Relaxed surfaces of AgAu5Ga (P4/mmm)

Miller indices refer to the conventional cell with roughly a = 4.2 Å, c = 7.3 Å. A slab's termination, or an adsorbate's site, needn't be the most stable one. Unless it was free, the lattice is the bulk crystal's, which may come from another functional.

A (112) slab (4 Ag, 20 Au and 4 Ga atoms), relaxed in RPBE:
28
Lattice="6.0199 0 0 0 9.5443 0 0 0 21.7084" pbc="T T F"
Ga 0 1.044 7.216
Au 1.53 3.306 7.258
Au 4.49 3.306 7.258
Ag 0 5.802 7.34
Au 1.444 8.325 7.411
Au 4.576 8.325 7.411
Au 3.01 5.804 7.463
Au 1.496 1.291 9.472
Au 4.524 1.291 9.472
Ga 3.01 8.619 9.498
Ag 3.01 3.886 9.747
Au 0 3.888 9.765
Au 1.484 6.46 9.965
Au 4.536 6.46 9.965
Au 1.526 8.884 11.743
Au 4.494 8.884 11.743
Au 3.01 1.911 11.944
Ag 0 1.913 11.962
Au 1.514 4.508 12.236
Au 4.506 4.508 12.236
Ga 0 6.724 12.21
Au 0 9.54 14.246
Au 1.566 7.018 14.298
Au 4.454 7.018 14.298
Ag 3.01 9.541 14.368
Au 1.48 2.493 14.451
Au 4.54 2.493 14.451
Ga 3.01 4.755 14.492

A (112) slab with CO added as an adsorbate (4 Ag, 20 Au, 1 C, 4 Ga and 1 O atoms), relaxed in RPBE with the first 14 atoms held:
30
Lattice="6.0199 0 0 0 9.5443 0 0 0 21.7084" pbc="T T F"
Ga 0 1.044 5.966
Au 1.53 3.306 6.008
Au 4.49 3.306 6.008
Ag 0 5.802 6.09
Au 3.01 5.804 6.213
Au 1.444 8.325 6.161
Au 4.576 8.325 6.161
Au 1.496 1.291 8.222
Au 4.524 1.291 8.222
Ga 3.01 8.619 8.248
Au 0 3.888 8.515
Ag 3.01 3.886 8.497
Au 1.484 6.46 8.715
Au 4.536 6.46 8.715
Au 1.52 8.908 10.474
Au 4.5 8.908 10.474
Ag 0 1.934 10.735
Au 3.01 1.94 10.817
Ga 0 6.704 10.949
Au 1.512 4.492 10.961
Au 4.508 4.492 10.961
Au 0 9.516 12.928
Au 1.569 7.062 13.029
Au 4.451 7.062 13.029
Ag 3.01 0.014 13.094
Ga 3.01 4.856 13.174
Au 1.578 2.536 13.366
Au 4.442 2.536 13.366
C 0 2.929 14.749
O 0 3.172 15.894

A (112) slab with CO added as an adsorbate (4 Ag, 20 Au, 1 C, 4 Ga and 1 O atoms), relaxed in RPBE with the first 14 atoms held:
30
Lattice="6.0199 0 0 0 9.5443 0 0 0 21.7084" pbc="T T F"
Ga 0 1.044 5.966
Au 1.53 3.306 6.008
Au 4.49 3.306 6.008
Ag 0 5.802 6.09
Au 3.01 5.804 6.213
Au 1.444 8.325 6.161
Au 4.576 8.325 6.161
Au 1.496 1.291 8.222
Au 4.524 1.291 8.222
Ga 3.01 8.619 8.248
Au 0 3.888 8.515
Ag 3.01 3.886 8.497
Au 1.484 6.46 8.715
Au 4.536 6.46 8.715
Au 1.518 8.899 10.484
Au 4.497 8.915 10.472
Ag 6.014 1.953 10.721
Au 2.907 1.948 10.764
Au 4.537 4.511 10.92
Au 1.519 4.541 11.02
Ga 6.011 6.739 10.971
Au 0.015 0.075 12.955
Au 1.611 7.096 13.014
Ag 3.015 0.065 13.079
Au 4.492 2.555 13.148
Ga 3.168 4.945 13.132
Au 4.531 7.173 13.116
Au 1.539 2.605 13.323
C 1.021 2.872 15.283
O 0.903 2.705 16.415
